Relaxed structures from a DFT study of Ge on C's site next to a vacancy of C in C (Fd-3m)

They can include metastable forms and reference structures, such as a clean host or a free molecule. Learned potentials proposed many of the starting structures, and made any amorphous part.

A periodic cell (C254Ge, net moment 2 μB), relaxed in HSE06:
255
Lattice="-7.0907 7.0907 7.0907 7.0907 -7.0907 7.0907 7.0907 7.0907 -7.0907" pbc="T T T"
C 6.208 6.206 -6.2
C 7.088 5.32 -5.316
C 5.318 7.093 -5.318
C 6.2 4.434 -4.433
C 7.084 3.549 -3.547
C 10.593 3.578 -3.549
C 5.314 5.32 -3.547
C 2.659 2.658 -2.658
C 9.717 2.701 -2.655
C 4.429 4.431 -2.662
C 7.962 4.446 -2.66
C 6.199 6.209 -2.66
C 4.43 7.977 -2.66
C 2.662 9.745 -2.66
C 7.09 1.774 -1.774
C 1.777 3.545 -1.768
C 5.316 3.542 -1.778
C 8.838 3.569 -1.77
C 3.544 5.317 -1.776
C 7.082 5.324 -1.775
C 5.315 7.092 -1.774
C 3.546 8.861 -1.774
C 1.778 10.628 -1.775
C 10.598 1.894 -1.735
C 2.664 0.885 -0.883
C 9.772 0.908 -0.909
C 0.911 2.662 -0.862
C 4.432 2.654 -0.89
C 7.972 2.664 -0.887
C 2.661 4.431 -0.888
C 6.201 4.426 -0.894
C 4.43 6.201 -0.892
C 2.655 7.976 -0.892
C 6.202 7.977 -0.886
C 4.431 9.748 -0.886
C 0.023 -0.003 0.025
C 3.548 -0.001 0.002
C 1.787 1.772 0.014
C 5.32 1.77 -0.001
C 8.866 1.779 -0.003
C 3.547 3.538 -0.005
C 7.088 3.543 -0.001
C 0.005 3.551 0.011
C 1.77 5.316 -0.005
C 5.317 5.304 -0.014
C 3.541 7.087 -0.006
C 7.089 7.087 -0.004
C 1.758 8.863 -0.014
C 5.313 8.859 0.002
C 3.541 10.636 -0.004
C 2.661 -0.884 0.888
C 0.9 0.887 0.901
C 4.434 0.885 0.888
C 7.98 0.886 0.883
C 11.527 0.891 0.885
C -0.883 2.663 0.893
C 2.667 2.657 0.892
C 6.205 2.656 0.885
C 9.75 2.664 0.891
C 0.888 4.434 0.891
C 4.432 4.417 0.872
C 7.979 4.427 0.885
C -0.889 6.213 0.892
C 2.653 6.199 0.876
C 6.207 6.181 0.862
C 0.871 7.978 0.872
C 4.426 7.972 0.879
C 2.635 9.753 0.862
C 0.881 11.525 0.885
C 3.542 5.294 1.749
C 5.321 7.049 1.741
C 1.748 7.088 1.749
C 3.503 8.868 1.741
C 3.541 -1.768 1.774
C 1.778 0.003 1.781
C 5.319 -0.002 1.773
C 8.865 -0.001 1.768
C 0.003 1.775 1.779
C 3.55 1.772 1.777
C 7.093 1.771 1.771
C 10.637 1.774 1.773
C -1.772 3.549 1.779
C 1.774 3.544 1.775
C 5.319 3.54 1.769
C 8.864 3.543 1.775
C -0.003 5.32 1.775
C 7.096 5.308 1.768
C -1.774 7.096 1.777
C -0.006 8.865 1.769
C 1.762 10.642 1.768
C 4.427 6.173 2.617
C 6.241 7.856 2.622
C 2.627 7.974 2.617
C 4.31 9.787 2.622
C 2.635 -2.634 2.656
C 0.88 -0.878 2.662
C 4.431 -0.886 2.661
C 7.974 -0.891 2.658
C 11.52 -0.886 2.657
C -0.888 0.889 2.661
C 2.662 0.888 2.664
C 6.205 0.885 2.658
C 9.75 0.885 2.657
C -2.657 2.659 2.661
C 0.887 2.66 2.663
C 4.434 2.658 2.66
C 7.978 2.656 2.658
C -0.886 4.434 2.663
C 2.659 4.428 2.655
C 6.208 4.425 2.655
C -2.658 6.209 2.664
C 0.881 6.206 2.655
C -0.889 7.98 2.66
C 0.879 9.754 2.655
C 3.507 7.054 3.425
C 1.758 -1.758 3.546
C 8.859 -1.776 3.545
C -0.004 0.006 3.547
C 3.546 0.002 3.548
C 7.09 -0.002 3.544
C 10.634 -0.001 3.543
C -1.772 1.774 3.547
C 1.773 1.775 3.549
C 5.318 1.772 3.545
C 8.864 1.77 3.544
C -3.541 3.542 3.547
C 0.002 3.548 3.548
C 3.547 3.546 3.545
C 7.094 3.54 3.544
C -1.771 5.32 3.549
C 1.775 5.322 3.539
C 5.323 5.311 3.541
C 7.122 7.049 3.542
C -3.544 7.092 3.548
C -0.001 7.093 3.545
C -1.774 8.865 3.545
C 1.765 8.869 3.541
C 7.068 -3.568 3.567
C 5.313 -1.774 3.55
Ge 4.875 8.421 3.989
C 4.426 -2.651 4.437
C 7.973 -2.662 4.438
C 2.655 -0.88 4.434
C 6.202 -0.886 4.433
C 9.747 -0.888 4.43
C 0.885 0.89 4.434
C 4.43 0.888 4.433
C 7.975 0.885 4.429
C -0.886 2.661 4.434
C 2.659 2.662 4.434
C 6.203 2.658 4.429
C -2.656 4.431 4.434
C 0.89 4.436 4.432
C 4.436 4.434 4.427
C 7.991 4.417 4.431
C -4.426 6.201 4.434
C -0.884 6.205 4.434
C 2.681 6.227 4.411
C 6.246 6.173 4.436
C -2.659 7.977 4.433
C 0.888 7.982 4.427
C -0.889 9.749 4.429
C 6.241 -4.394 4.553
C 3.541 -1.766 5.322
C 7.089 -1.768 5.323
C 1.771 0.004 5.319
C 5.315 0.002 5.318
C 8.861 -0.001 5.315
C -0.001 1.775 5.321
C 3.544 1.775 5.32
C 7.086 1.772 5.313
C -1.771 3.545 5.321
C 5.318 3.546 5.317
C 1.774 3.551 5.32
C -3.542 5.317 5.319
C 0.005 5.321 5.32
C 3.56 5.336 5.303
C 7.114 5.294 5.321
C -5.312 7.087 5.322
C -1.771 7.09 5.32
C 1.79 7.106 5.303
C -3.544 8.861 5.318
C 7.122 -5.314 5.36
C 5.321 -3.513 5.36
C 5.439 7.054 5.356
C 6.246 -6.208 6.236
C 4.427 -4.389 6.236
C 2.653 -2.648 6.21
C 6.207 -2.634 6.228
C 0.884 -0.884 6.202
C 4.43 -0.88 6.208
C 7.975 -0.884 6.202
C 2.656 0.889 6.207
C 6.199 0.888 6.201
C 0.884 2.661 6.21
C 4.429 2.662 6.204
C 7.971 2.657 6.196
C -4.43 4.431 6.202
C -0.885 4.43 6.21
C 2.664 4.443 6.199
C 6.208 4.428 6.204
C -6.195 6.199 6.21
C -2.657 6.202 6.207
C 0.897 6.211 6.199
C 4.452 6.227 6.182
C -0.884 7.976 6.204
C 5.323 -5.313 7.098
C 3.542 -3.521 7.116
C 1.77 -1.767 7.093
C 5.317 -1.758 7.105
C 3.544 0.004 7.092
C 7.082 0.003 7.085
C 1.768 1.773 7.095
C 5.314 1.775 7.09
C -0.006 3.54 7.102
C 7.088 3.544 7.089
C 3.543 3.551 7.089
C -5.314 5.316 7.093
C -1.773 5.315 7.095
C 1.776 5.322 7.088
C 5.324 5.322 7.088
C 0.005 7.09 7.089
C 3.56 7.106 7.073
C 4.432 -2.645 7.992
C 2.661 -0.884 7.979
C 0.883 0.88 7.98
C 4.429 0.89 7.978
C -0.902 2.644 7.995
C 2.653 2.661 7.979
C 6.2 2.66 7.976
C -2.666 4.429 7.98
C 0.882 4.429 7.981
C 4.431 4.436 7.973
C -0.885 6.199 7.979
C 2.664 6.211 7.966
C 3.547 -1.767 8.872
C 1.777 -0.004 8.865
C -0.023 1.752 8.886
C 3.542 1.775 8.864
C -1.794 3.523 8.886
C 1.761 3.54 8.87
C 5.315 3.548 8.861
C -0.006 5.307 8.87
C 3.543 5.321 8.858
C 0.91 -0.91 9.747
C 4.429 2.661 9.749
C 2.653 4.43 9.749
C 2.667 -2.664 9.752
C 2.659 0.886 9.752
C 0.868 2.644 9.765
C -0.902 4.414 9.765
C 1.787 -1.786 10.637
C 1.77 1.768 10.641
C 3.542 3.545 10.634
C 0.893 0.882 11.528

A periodic cell (C254Ge, charge -1, net moment 1 μB), relaxed in HSE06:
255
Lattice="-7.0907 7.0907 7.0907 7.0907 -7.0907 7.0907 7.0907 7.0907 -7.0907" pbc="T T T"
C 7.075 5.332 -5.317
C 6.198 4.435 -4.429
C 9.706 4.459 -4.419
C 3.543 3.547 -3.544
C 7.083 3.549 -3.541
C 10.515 3.562 -3.51
C 5.314 5.32 -3.544
C 8.839 5.341 -3.544
C 3.543 7.092 -3.543
C 6.197 2.661 -2.654
C 4.428 4.434 -2.656
C 7.965 4.437 -2.652
C 2.657 6.207 -2.653
C 6.201 6.207 -2.661
C 4.432 7.979 -2.659
C 2.66 9.75 -2.659
C 9.7 2.671 -2.621
C 3.543 1.776 -1.773
C 7.072 1.772 -1.755
C 10.627 1.771 -1.765
C 5.313 3.547 -1.77
C 3.546 5.323 -1.769
C 7.085 5.32 -1.771
C 1.778 7.098 -1.761
C 5.323 7.092 -1.778
C 3.55 8.869 -1.77
C 8.835 3.546 -1.744
C 2.658 0.889 -0.887
C 6.193 0.889 -0.879
C 9.744 0.883 -0.879
C 13.294 0.882 -0.882
C 4.427 2.662 -0.884
C 7.959 2.66 -0.868
C 11.516 2.654 -0.888
C 2.657 4.439 -0.883
C 6.2 4.431 -0.884
C 9.743 4.431 -0.881
C 0.889 6.208 -0.883
C 4.436 6.211 -0.882
C 2.674 7.992 -0.868
C 0.888 9.755 -0.884
C -0.002 0.002 0.002
C 3.543 0.004 -0.003
C 7.087 0.001 0.004
C 10.633 -0.003 0.006
C 1.77 1.776 -0.002
C 5.311 1.773 0.006
C 8.858 1.771 0.007
C 12.406 1.773 0
C 3.543 3.549 0.001
C 7.082 3.543 0.01
C 10.634 3.544 0
C 1.78 5.333 0.008
C 5.322 5.316 0.001
C 0.011 7.098 0.007
C 3.573 7.119 0.024
C 1.795 8.886 0.023
C 2.618 9.872 0.845
C 2.656 -0.883 0.884
C 9.748 -0.887 0.89
C 13.286 -0.881 0.889
C 0.885 0.889 0.886
C 4.428 0.887 0.888
C 7.974 0.885 0.89
C 11.519 0.887 0.888
C 2.657 2.662 0.886
C 6.198 2.659 0.893
C 9.749 2.656 0.889
C 0.888 4.439 0.885
C 4.431 4.435 0.889
C 7.982 4.424 0.89
C -0.882 6.207 0.885
C 2.675 6.23 0.903
C 6.228 6.182 0.886
C 0.904 7.992 0.903
C 4.552 7.961 0.851
C -0.887 9.75 0.888
C 0.861 11.545 0.885
C 10.633 -1.774 1.776
C 1.769 0.004 1.771
C 5.315 -0.003 1.773
C 8.86 -0.002 1.776
C 12.403 0.004 1.774
C -0.001 1.776 1.771
C 3.544 1.773 1.772
C 7.088 1.77 1.777
C 10.635 1.772 1.774
C -1.772 3.547 1.771
C 1.773 3.549 1.771
C 5.316 3.545 1.776
C 8.867 3.54 1.774
C 0.003 5.323 1.774
C 3.549 5.325 1.777
C 7.105 5.304 1.772
C -1.771 7.092 1.771
C 1.796 7.119 1.801
C 5.361 7.064 1.76
C 0.001 8.869 1.778
C -1.775 10.636 1.775
C 1.742 10.676 1.771
Ge 3.988 9.307 2.216
C 9.747 -2.659 2.661
C 0.871 -0.872 2.66
C 4.426 -0.893 2.654
C 7.972 -0.891 2.658
C 11.519 -0.885 2.661
C -0.891 0.892 2.658
C 2.66 0.887 2.656
C 6.202 0.883 2.661
C 9.748 0.885 2.661
C -2.659 2.66 2.658
C 0.888 2.662 2.655
C 4.432 2.659 2.66
C 7.977 2.656 2.661
C -0.885 4.434 2.656
C 2.661 4.435 2.659
C 6.206 4.428 2.661
C 0.89 6.211 2.664
C 4.434 6.205 2.663
C 6.234 7.937 2.661
C -0.887 7.979 2.66
C -2.661 9.751 2.66
C 0.878 9.752 2.667
C 2.623 7.961 2.78
C 5.301 -1.798 3.529
C 8.857 -1.775 3.547
C -0.006 0.008 3.542
C 3.545 -0.003 3.543
C 7.087 -0.007 3.547
C -1.774 1.776 3.543
C 1.778 1.773 3.539
C 5.318 1.77 3.546
C 8.863 1.771 3.548
C -3.544 3.545 3.544
C 0.001 3.547 3.541
C 3.548 3.545 3.544
C 7.091 3.543 3.546
C -1.772 5.32 3.542
C 1.773 5.316 3.55
C 5.32 5.316 3.548
C -1.775 8.866 3.545
C -0.006 7.092 3.551
C 3.532 7.064 3.589
C 5.358 8.742 3.587
C 1.735 8.852 3.595
C 9.747 -4.429 4.432
C 4.403 -2.687 4.408
C 7.965 -2.666 4.425
C 2.654 -0.884 4.431
C 6.196 -0.901 4.424
C 0.893 0.889 4.422
C 4.433 0.883 4.431
C 7.978 0.884 4.437
C -0.882 2.661 4.425
C 2.665 2.659 4.426
C 6.205 2.657 4.434
C -2.658 4.435 4.426
C 0.888 4.431 4.428
C 4.433 4.428 4.435
C 7.978 4.43 4.43
C -0.889 6.207 4.429
C 6.208 6.196 4.436
C -2.661 7.983 4.428
C 2.657 6.182 4.456
C 4.433 7.937 4.462
C 0.858 7.977 4.46
C 5.301 -3.56 5.299
C 8.858 -3.543 5.317
C 3.54 -1.779 5.314
C 7.087 -1.776 5.315
C 1.775 0.001 5.315
C 5.318 -0.007 5.315
C 0.017 1.772 5.3
C 3.548 1.77 5.316
C 7.093 1.773 5.321
C -1.769 3.549 5.311
C 1.782 3.543 5.31
C 5.318 3.543 5.319
C 8.864 3.55 5.314
C -3.545 5.332 5.303
C 0.001 5.32 5.313
C 3.544 5.304 5.333
C 7.092 5.314 5.32
C -5.317 7.093 5.317
C -1.777 7.099 5.313
C 1.765 7.086 5.33
C 5.318 7.069 5.342
C 7.973 -4.431 6.201
C 6.197 -2.665 6.193
C 0.891 -0.888 6.203
C 4.43 -0.891 6.201
C -0.859 0.887 6.176
C 2.662 0.885 6.202
C 6.209 0.884 6.206
C -2.652 2.662 6.197
C 0.904 2.66 6.187
C 4.433 2.656 6.205
C -0.88 4.437 6.193
C 2.662 4.424 6.21
C 6.202 4.43 6.206
C -4.433 4.454 6.18
C -2.659 6.219 6.19
C 0.884 6.203 6.21
C 4.43 6.191 6.219
C 7.088 -3.543 7.086
C 1.775 -1.774 7.093
C 5.319 -1.775 7.085
C 0.011 -0.005 7.084
C 3.548 -0.002 7.088
C -1.724 1.762 7.053
C 1.779 1.771 7.086
C 5.32 1.771 7.091
C 0.027 3.546 7.063
C 3.546 3.54 7.095
C 7.086 3.55 7.092
C -3.548 3.586 7.06
C -5.323 5.327 7.086
C -1.773 5.341 7.067
C 1.774 5.316 7.093
C 5.315 5.313 7.099
C -0.85 2.671 7.928
C -2.647 4.459 7.934
C 6.204 -4.429 7.975
C 4.433 -2.659 7.975
C 2.662 -0.887 7.976
C 0.892 0.883 7.973
C 4.433 0.885 7.976
C 2.66 2.656 7.978
C 0.891 4.431 7.971
C 4.43 4.428 7.982
C -0.888 6.207 7.973
C -1.738 3.562 8.743
C 3.548 -1.774 8.861
C 1.778 -0.003 8.861
C 0.007 1.771 8.855
C 3.546 1.772 8.863
C 1.772 3.544 8.863
C -3.55 5.318 8.86
C -0.005 5.312 8.859
C 2.663 -2.663 9.749
C 0.9 -0.9 9.749
C 4.433 -0.885 9.747
C 2.66 0.887 9.747
C 0.883 2.654 9.745
C -0.911 4.403 9.722
C 1.78 -1.778 10.633
C 0.024 -0.022 10.637
C 3.546 0.004 10.631
C 1.772 1.773 10.634
C -0.02 3.531 10.62
C 2.661 -0.881 11.515
C 0.89 0.882 11.522
C -0.91 2.637 11.5
C -0.003 1.768 12.406
C 0.884 -0.882 13.294

A periodic cell (C254Ge, charge -2), relaxed in HSE06:
255
Lattice="-7.0907 7.0907 7.0907 7.0907 -7.0907 7.0907 7.0907 7.0907 -7.0907" pbc="T T T"
C 6.202 6.203 -6.201
C 5.318 7.09 -5.315
C 4.433 6.204 -4.428
C 3.546 3.547 -3.545
C 5.321 5.318 -3.544
C 3.548 7.093 -3.543
C 2.66 2.663 -2.66
C 4.433 4.433 -2.658
C 8.001 4.415 -2.676
C 2.662 6.206 -2.658
C 6.21 6.203 -2.657
C 4.433 7.979 -2.656
C 2.66 9.753 -2.66
C 3.545 1.78 -1.778
C 1.777 3.548 -1.769
C 5.321 3.548 -1.774
C 8.89 3.514 -1.801
C 3.548 5.321 -1.771
C 7.104 5.311 -1.781
C 1.775 7.094 -1.774
C 5.319 7.094 -1.766
C 3.544 8.866 -1.771
C 2.662 0.897 -0.893
C 6.202 0.89 -0.889
C 9.75 0.861 -0.86
C 0.903 2.659 -0.87
C 4.433 2.663 -0.888
C 7.981 2.656 -0.892
C 2.662 4.433 -0.885
C 6.21 4.434 -0.889
C 0.89 6.207 -0.885
C 4.43 6.209 -0.883
C 2.653 7.979 -0.89
C 0.001 -0.001 0.005
C 3.544 0.018 -0.017
C 7.092 0.005 -0.002
C 10.635 -0.016 0.017
C 1.782 1.777 0.007
C 5.318 1.777 -0.001
C 8.864 1.768 0.004
C 0.016 3.547 0.017
C 3.548 3.548 0.001
C 7.094 3.545 -0.004
C 1.775 5.317 0.002
C 5.319 5.325 0.002
C 3.541 7.096 0.005
C 1.746 8.865 -0.026
C 2.66 -0.86 0.86
C 6.209 -0.874 0.881
C 9.753 -0.892 0.896
C 0.888 0.888 0.889
C 4.433 0.892 0.883
C 7.979 0.89 0.888
C 11.524 0.883 0.892
C -0.883 2.658 0.892
C 2.665 2.66 0.891
C 6.206 2.663 0.884
C 9.751 2.659 0.884
C 0.892 4.429 0.896
C 4.433 4.436 0.887
C 7.979 4.434 0.88
C 2.653 6.201 0.887
C 6.196 6.219 0.894
C 0.874 7.972 0.881
C 4.4 8.005 0.914
C 2.612 9.737 0.854
C 0.86 11.522 0.86
C 3.422 8.838 1.747
C 1.74 10.65 1.726
C 10.636 -1.777 1.779
C 7.116 -1.746 1.774
C 1.773 0.004 1.767
C 5.32 0.005 1.77
C 8.872 0.007 1.776
C 0.001 1.772 1.776
C 3.548 1.774 1.774
C 7.091 1.777 1.772
C 10.638 1.775 1.774
C -1.775 3.543 1.774
C 1.777 3.545 1.779
C 5.318 3.548 1.771
C 8.864 3.548 1.769
C -0.007 5.309 1.776
C 3.544 5.321 1.775
C 7.088 5.325 1.771
C 1.746 7.065 1.774
C 5.3 7.116 1.79
C -0.005 8.861 1.77
C -1.775 10.634 1.774
C -0.004 12.408 1.767
C 6.235 -2.612 2.646
C 2.612 7.946 2.646
C 9.75 -2.66 2.662
C 0.891 -0.891 2.656
C 4.435 -0.883 2.655
C 7.993 -0.869 2.658
C -0.885 0.885 2.662
C 2.661 0.885 2.659
C 6.207 0.892 2.657
C 9.756 0.892 2.66
C -2.659 2.659 2.66
C 0.887 2.657 2.662
C 4.432 2.661 2.658
C 7.978 2.663 2.656
C -0.892 4.426 2.66
C 2.66 4.431 2.662
C 6.203 4.436 2.657
C 0.869 6.188 2.658
C 4.426 6.211 2.664
C -0.892 7.974 2.657
C 0.883 9.746 2.655
C -0.885 11.521 2.659
C 7.092 -3.541 3.549
C 1.8 -1.8 3.514
C 8.868 -1.769 3.547
C 0.003 -0.003 3.544
C 3.55 -0.005 3.54
C 7.107 0.018 3.546
C -1.772 1.772 3.548
C 1.773 1.77 3.547
C 5.316 1.774 3.542
C 8.868 1.78 3.545
C -0.002 3.542 3.548
C 3.544 3.545 3.546
C 7.089 3.548 3.542
C -1.78 5.314 3.545
C 1.768 5.313 3.547
C 5.315 5.321 3.545
C -0.018 7.074 3.546
C 3.541 7.089 3.549
C -1.775 8.865 3.542
C 0.005 10.631 3.54
C 5.364 -1.74 3.558
C 1.74 8.818 3.558
C 7.981 -2.656 4.434
C 2.676 -0.91 4.414
C 6.23 -0.86 4.43
C 0.888 0.881 4.433
C 4.431 0.885 4.429
C 7.983 0.897 4.428
C -0.888 2.658 4.435
C 2.657 2.657 4.433
C 6.199 2.66 4.425
C -2.663 4.431 4.43
C 0.884 4.429 4.432
C 4.428 4.431 4.43
C 7.975 4.433 4.428
C -0.897 6.198 4.428
C 2.656 6.201 4.434
C 6.202 6.201 4.437
C -2.66 7.983 4.425
C 0.86 7.952 4.43
C -0.885 9.75 4.429
C 6.235 -4.444 4.478
C 4.554 -2.633 4.457
C 4.444 7.946 4.478
C 2.633 9.627 4.457
C 7.116 -5.316 5.344
C 5.364 -3.531 5.35
C 3.576 -1.8 5.29
C 7.101 -1.766 5.324
C 1.78 -0.014 5.31
C 5.323 0.004 5.317
C -0.003 1.772 5.324
C 3.543 1.77 5.317
C 7.083 1.777 5.308
C -1.776 3.546 5.32
C 1.77 3.543 5.32
C 5.311 3.545 5.313
C 8.859 3.548 5.313
C -3.548 5.322 5.313
C -0.003 5.315 5.316
C 3.543 5.313 5.321
C 7.088 5.317 5.315
C -1.777 7.098 5.308
C 1.766 7.08 5.324
C 5.316 7.065 5.344
C 3.531 8.818 5.35
C -0.004 8.859 5.317
C 6.209 -6.209 6.215
C 4.435 -4.435 6.207
C 2.676 -2.676 6.18
C 6.23 -2.66 6.23
C 0.89 -0.89 6.2
C 4.434 -0.891 6.199
C -0.895 0.895 6.219
C 2.657 0.881 6.202
C 6.2 0.888 6.202
C -2.665 2.665 6.21
C 0.882 2.661 6.208
C 4.427 2.657 6.203
C 7.96 2.659 6.187
C -4.435 4.435 6.2
C -0.888 4.438 6.201
C 2.657 4.429 6.205
C 6.194 4.429 6.198
C -2.659 6.222 6.187
C 0.884 6.2 6.206
C 4.432 6.188 6.221
C 5.32 -5.32 7.095
C 3.55 -3.55 7.085
C 1.78 -1.78 7.076
C 5.323 -1.773 7.094
C -0.005 0.005 7.094
C 3.546 -0.003 7.087
C 7.085 -0.001 7.089
C -1.79 1.79 7.115
C 1.766 1.772 7.093
C 5.314 1.772 7.089
C -0.006 3.549 7.096
C 3.542 3.542 7.092
C 7.073 3.547 7.074
C -3.55 3.55 7.088
C -5.324 5.324 7.079
C -1.775 5.345 7.064
C 1.774 5.315 7.093
C 5.314 5.309 7.097
C -2.646 4.479 7.945
C 4.431 -2.661 7.975
C 2.657 -0.888 7.97
C 6.2 -0.888 7.978
C 0.871 0.895 7.985
C 4.428 0.885 7.975
C -0.915 2.691 8.005
C 2.655 2.658 7.978
C 6.198 2.658 7.973
C 0.889 4.438 7.978
C 4.43 4.426 7.982
C -1.748 3.669 8.838
C -3.559 5.35 8.817
C 3.543 -1.773 8.86
C 1.766 0.003 8.861
C 5.314 -0.001 8.862
C -0.025 1.79 8.88
C 3.542 1.772 8.862
C 1.77 3.546 8.865
C -4.458 4.458 9.627
C 2.657 -2.657 9.747
C 4.427 -0.887 9.747
C 2.655 0.888 9.748
C 4.43 2.659 9.749
C 0.882 -0.882 9.751
C -0.915 0.915 9.781
C 0.88 2.665 9.755
Ge -3.103 3.103 10.193
C 3.544 -3.544 10.635
C 1.77 -1.77 10.633
C -0.006 0.006 10.639
C 3.542 0.002 10.632
C 1.77 1.775 10.636
C -1.748 1.748 10.759
C 2.657 -0.884 11.519
C 0.889 0.888 11.528
C 1.774 0.003 12.405
C 0.884 -0.884 13.29
